Relaxed structures: P3121 Se(10-10) on Fd-3m Si(100)

6 cells of Se(10-10) on 9 of Si(100), with [1-210] along [01-3]; the film is strained by +4.2% and −2.1% in the plane and −0.8% along its normal. The learned potential PET-MAD placed the film on the substrate, for up to three pairs of terminations. DFT then relaxed up to 6 Å on each side of the interface, with the rest of the substrate held and the rest of the film rigid, and the same atoms of each slab alone.

The interface (H18Se108Si153), relaxed in r2SCAN+rVV10:
279
Lattice="3.8403 7.6806 0 -15.3612 3.8403 0 0 0 60.48" pbc="T T F"
H -5.758 1.659 7.634
H -1.917 1.659 7.634
H -13.438 5.5 7.634
H -9.598 5.5 7.634
H -5.758 5.5 7.634
H -1.917 5.5 7.634
H 1.923 5.5 7.634
H -9.598 9.34 7.634
H -5.758 9.34 7.634
H -13.447 3.691 8.784
H -9.606 3.691 8.784
H -5.766 3.69 8.784
H -1.926 3.691 8.784
H -13.447 7.531 8.784
H -9.606 7.531 8.784
H -5.766 7.531 8.784
H -1.926 7.531 8.784
H 1.915 7.531 8.784
Si -5.761 2.223 9.008
Si -1.92 2.223 9.008
Si -13.441 6.063 9.008
Si -9.601 6.063 9.008
Si -5.761 6.063 9.008
Si -1.92 6.063 9.008
Si 1.92 6.063 9.008
Si -9.601 9.904 9.008
Si -5.761 9.904 9.008
Si -3.842 1.895 10.299
Si -0.001 1.895 10.299
Si -11.522 5.736 10.299
Si -7.682 5.736 10.299
Si -3.842 5.736 10.299
Si -0.001 5.736 10.299
Si -11.522 9.576 10.299
Si -7.682 9.576 10.299
Si -3.842 9.576 10.299
Si -11.521 3.818 11.656
Si -7.68 3.818 11.656
Si -3.84 3.818 11.656
Si 0 3.818 11.656
Si -11.521 7.658 11.656
Si -7.68 7.658 11.656
Si -3.84 7.658 11.656
Si 0 7.658 11.656
Si -11.521 11.498 11.656
Si -13.441 3.842 13.012
Si -9.601 3.842 13.012
Si -5.761 3.842 13.012
Si -1.921 3.842 13.012
Si 1.92 3.842 13.012
Si -9.601 7.683 13.012
Si -5.761 7.683 13.012
Si -1.921 7.683 13.012
Si 1.92 7.683 13.012
Si -5.76 1.92 14.366
Si -1.92 1.92 14.366
Si -13.441 5.76 14.366
Si -9.601 5.76 14.366
Si -5.76 5.76 14.366
Si -1.92 5.76 14.366
Si 1.92 5.76 14.366
Si -9.601 9.601 14.366
Si -5.76 9.601 14.366
Si -7.681 1.92 15.724
Si -3.84 1.92 15.724
Si 0 1.92 15.724
Si -11.521 5.76 15.724
Si -7.681 5.76 15.724
Si -3.84 5.76 15.724
Si 0 5.76 15.724
Si -11.521 9.601 15.724
Si -7.681 9.601 15.724
Si 0 0 17.082
Si -11.521 3.84 17.082
Si -7.681 3.84 17.082
Si -3.84 3.84 17.082
Si 0 3.84 17.082
Si -11.521 7.681 17.082
Si -7.681 7.681 17.082
Si -3.84 7.681 17.082
Si 0 7.681 17.082
Si -13.441 3.84 18.439
Si -9.601 3.84 18.439
Si -5.76 3.84 18.439
Si -1.92 3.84 18.439
Si 1.92 3.84 18.439
Si -9.601 7.681 18.439
Si -5.76 7.681 18.439
Si -1.92 7.681 18.439
Si 1.92 7.681 18.439
Si -5.76 1.92 19.797
Si -1.92 1.92 19.797
Si -13.441 5.76 19.797
Si -9.601 5.76 19.797
Si -5.76 5.76 19.797
Si -1.92 5.76 19.797
Si 1.92 5.76 19.797
Si -9.601 9.601 19.797
Si -5.76 9.601 19.797
Si -7.681 1.92 21.155
Si -3.84 1.92 21.155
Si 0 1.92 21.155
Si -11.521 5.76 21.155
Si -7.681 5.76 21.155
Si -3.84 5.76 21.155
Si 0 5.76 21.155
Si -11.521 9.601 21.155
Si -7.681 9.601 21.155
Si 0 0 22.513
Si -11.521 3.84 22.513
Si -7.681 3.84 22.513
Si -3.84 3.84 22.513
Si 0 3.84 22.513
Si -11.521 7.681 22.513
Si -7.681 7.681 22.513
Si -3.84 7.681 22.513
Si 0 7.681 22.513
Si -13.441 3.84 23.87
Si -9.601 3.84 23.87
Si -5.76 3.84 23.87
Si -1.92 3.84 23.87
Si 1.92 3.84 23.87
Si -9.601 7.681 23.87
Si -5.76 7.681 23.87
Si -1.92 7.681 23.87
Si 1.92 7.681 23.87
Si -5.76 1.92 25.228
Si -1.92 1.92 25.228
Si -13.441 5.76 25.228
Si -9.601 5.76 25.228
Si -5.76 5.76 25.228
Si -1.92 5.76 25.228
Si 1.92 5.76 25.228
Si -9.601 9.601 25.228
Si -5.76 9.601 25.228
Si 0 1.893 26.595
Si -3.833 2.017 26.56
Si -7.691 5.724 26.591
Si -11.528 5.784 26.601
Si -3.84 5.834 26.575
Si 0.004 5.754 26.573
Si -11.527 9.571 26.571
Si -7.676 9.58 26.624
Si -3.837 9.577 26.594
Si -0.056 7.746 27.814
Si -3.785 3.959 27.931
Si -11.508 11.458 27.931
Si -7.713 3.793 27.951
Si 0.007 3.819 27.955
Si -11.496 3.87 27.952
Si -7.657 7.61 27.98
Si -11.547 7.704 28.001
Si -3.857 7.698 28.016
Si 1.848 7.658 29.134
Si -5.734 3.857 29.197
Si -13.429 3.74 29.303
Si -9.616 7.664 29.327
Si -1.877 7.651 29.291
Si -9.612 3.717 29.393
Si 1.893 3.851 29.401
Si -1.876 3.969 29.365
Si -5.758 7.663 29.435
Si -2.023 1.913 30.426
Si -5.631 1.958 30.492
Si 1.176 5.841 30.471
Si -13.572 5.646 30.643
Si -9.398 5.715 30.598
Si -8.938 9.523 30.592
Si -5.805 5.664 30.687
Si -1.205 5.859 30.701
Si -6.507 9.545 30.681
Se -7.283 2.722 31.756
Se -0.183 1.701 31.878
Se -3.767 1.815 31.855
Se -7.633 6.316 31.923
Se 2.666 6.207 32.223
Se -4.425 4.939 32.361
Se -12.633 4.916 32.658
Se -10.328 5.476 32.736
Se -1.858 6.789 32.739
Se -11.44 7.9 32.764
Se -9.561 9.298 32.841
Se -6.348 9.575 32.988
Se -4.3 8.391 33.232
Se -0.069 3.904 33.322
Se 1.73 7.567 33.964
Se -5.184 6.218 34.176
Se -1.942 3.163 34.476
Se -0.217 6.353 34.474
Se -4.489 1.649 36.203
Se -8.97 4.135 36.209
Se -13.478 6.671 36.242
Se -7.069 8.014 36.242
Se -2.676 5.374 36.252
Se -11.554 10.528 36.28
Se -9.848 6.181 37.013
Se -5.38 3.67 37.086
Se 1.039 4.896 37.105
Se -7.931 10.069 37.055
Se -0.88 1.062 37.172
Se -3.461 7.512 37.182
Se -7.573 3.195 37.924
Se -1.173 4.475 37.924
Se -12.054 5.755 37.924
Se -5.653 7.035 37.924
Se 0.747 8.316 37.924
Se -10.134 9.596 37.924
Se -3.605 3.426 39.943
Se -14.486 4.707 39.943
Se -8.085 5.987 39.943
Se -1.685 7.267 39.943
Se -12.565 8.547 39.943
Se -6.165 9.827 39.943
Se -6.361 1.681 40.754
Se 0.039 2.961 40.754
Se -10.842 4.241 40.754
Se -4.441 5.521 40.754
Se 1.959 6.801 40.754
Se -8.922 8.081 40.754
Se -2.133 2.555 41.63
Se -13.014 3.835 41.63
Se -6.613 5.115 41.63
Se -0.213 6.395 41.63
Se -11.094 7.676 41.63
Se -4.693 8.956 41.63
Se -4.565 1.506 43.649
Se -9.045 4.066 43.649
Se -2.645 5.347 43.649
Se -13.526 6.627 43.649
Se -7.125 7.907 43.649
Se -11.605 10.467 43.649
Se -0.921 1.04 44.459
Se -5.401 3.601 44.459
Se 0.999 4.881 44.459
Se -9.882 6.161 44.459
Se -3.481 7.441 44.459
Se -7.962 10.001 44.459
Se -7.573 3.195 45.336
Se -1.173 4.475 45.336
Se -12.054 5.755 45.336
Se -5.653 7.035 45.336
Se 0.747 8.316 45.336
Se -10.134 9.596 45.336
Se -3.605 3.426 47.355
Se -14.486 4.707 47.355
Se -8.085 5.987 47.355
Se -1.685 7.267 47.355
Se -12.565 8.547 47.355
Se -6.165 9.827 47.355
Se -6.361 1.681 48.166
Se 0.039 2.961 48.166
Se -10.842 4.241 48.166
Se -4.441 5.521 48.166
Se 1.959 6.801 48.166
Se -8.922 8.081 48.166
Se -2.15 2.538 49.017
Se -13.031 3.819 49.017
Se -6.631 5.099 49.017
Se -0.23 6.379 49.017
Se -11.111 7.659 49.017
Se -4.71 8.939 49.017
Se -4.705 1.391 51.153
Se -9.185 3.951 51.153
Se -2.785 5.231 51.153
Se -13.665 6.511 51.153
Se -7.265 7.792 51.153
Se -11.745 10.352 51.153
Se -1.054 0.869 52.088
Se -5.535 3.429 52.088
Se 0.866 4.709 52.088
Se -10.015 5.989 52.088
Se -3.614 7.269 52.088
Se -8.095 9.83 52.088
Se -7.74 3.038 52.822
Se -1.34 4.318 52.822
Se -12.221 5.598 52.822
Se -5.82 6.878 52.822
Se 0.58 8.159 52.822
Se -10.3 9.439 52.822

The strained slab of P3121 Se(10-10) alone (Se108), relaxed in r2SCAN+rVV10:
108
Lattice="3.8403 7.6806 0 -15.3612 3.8403 0 0 0 33.6" pbc="T T F"
Se -9.817 2.455 6.702
Se -3.415 3.735 6.702
Se -14.296 5.014 6.702
Se -7.896 6.295 6.702
Se -1.495 7.575 6.702
Se -12.376 8.855 6.701
Se -6.201 1.943 7.519
Se 0.201 3.223 7.519
Se -10.682 4.504 7.519
Se -4.28 5.783 7.519
Se 2.121 7.063 7.519
Se -8.761 8.343 7.518
Se -2.008 2.774 8.369
Se -12.89 4.054 8.369
Se -6.489 5.334 8.368
Se -0.088 6.614 8.368
Se -10.97 7.895 8.368
Se -4.57 9.175 8.368
Se -4.544 1.621 10.435
Se -9.024 4.182 10.434
Se -2.624 5.462 10.435
Se -13.505 6.742 10.435
Se -7.104 8.022 10.435
Se -11.584 10.582 10.435
Se -0.899 1.142 11.267
Se -5.379 3.701 11.267
Se 1.021 4.982 11.267
Se -9.859 6.262 11.267
Se -3.459 7.542 11.267
Se -7.939 10.102 11.267
Se -7.586 3.251 12.114
Se -1.186 4.531 12.114
Se -12.066 5.811 12.114
Se -5.666 7.091 12.114
Se 0.734 8.371 12.114
Se -10.146 9.651 12.114
Se -3.618 3.482 14.133
Se -14.498 4.762 14.133
Se -8.098 6.042 14.133
Se -1.697 7.322 14.133
Se -12.578 8.602 14.133
Se -6.178 9.882 14.133
Se -6.374 1.736 14.943
Se 0.026 3.016 14.943
Se -10.854 4.296 14.943
Se -4.454 5.576 14.943
Se 1.947 6.856 14.943
Se -8.934 8.136 14.943
Se -2.146 2.61 15.82
Se -13.027 3.891 15.82
Se -6.626 5.171 15.82
Se -0.226 6.451 15.82
Se -11.106 7.731 15.82
Se -4.706 9.011 15.82
Se -4.578 1.562 17.838
Se -9.058 4.122 17.838
Se -2.657 5.402 17.838
Se -13.538 6.682 17.838
Se -7.138 7.962 17.838
Se -11.618 10.522 17.838
Se -0.934 1.096 18.649
Se -5.414 3.656 18.649
Se 0.986 4.936 18.649
Se -9.894 6.216 18.649
Se -3.494 7.496 18.649
Se -7.974 10.056 18.649
Se -7.586 3.251 19.526
Se -1.186 4.531 19.526
Se -12.066 5.811 19.526
Se -5.666 7.091 19.526
Se 0.734 8.371 19.526
Se -10.146 9.651 19.526
Se -3.618 3.482 21.544
Se -14.498 4.762 21.544
Se -8.098 6.042 21.544
Se -1.697 7.322 21.544
Se -12.578 8.602 21.544
Se -6.178 9.882 21.544
Se -6.374 1.736 22.355
Se 0.026 3.016 22.355
Se -10.854 4.296 22.355
Se -4.454 5.576 22.355
Se 1.947 6.856 22.355
Se -8.934 8.136 22.355
Se -2.163 2.594 23.206
Se -13.044 3.874 23.206
Se -6.643 5.154 23.206
Se -0.243 6.434 23.206
Se -11.124 7.714 23.206
Se -4.723 8.994 23.206
Se -4.718 1.446 25.343
Se -9.198 4.007 25.343
Se -2.797 5.287 25.343
Se -13.678 6.567 25.343
Se -7.278 7.847 25.343
Se -11.758 10.407 25.343
Se -1.067 0.924 26.278
Se -5.547 3.484 26.278
Se 0.853 4.764 26.278
Se -10.028 6.045 26.278
Se -3.627 7.325 26.278
Se -8.108 9.885 26.278
Se -7.753 3.094 27.012
Se -1.353 4.374 27.012
Se -12.233 5.654 27.012
Se -5.833 6.934 27.012
Se 0.568 8.214 27.012
Se -10.313 9.494 27.012
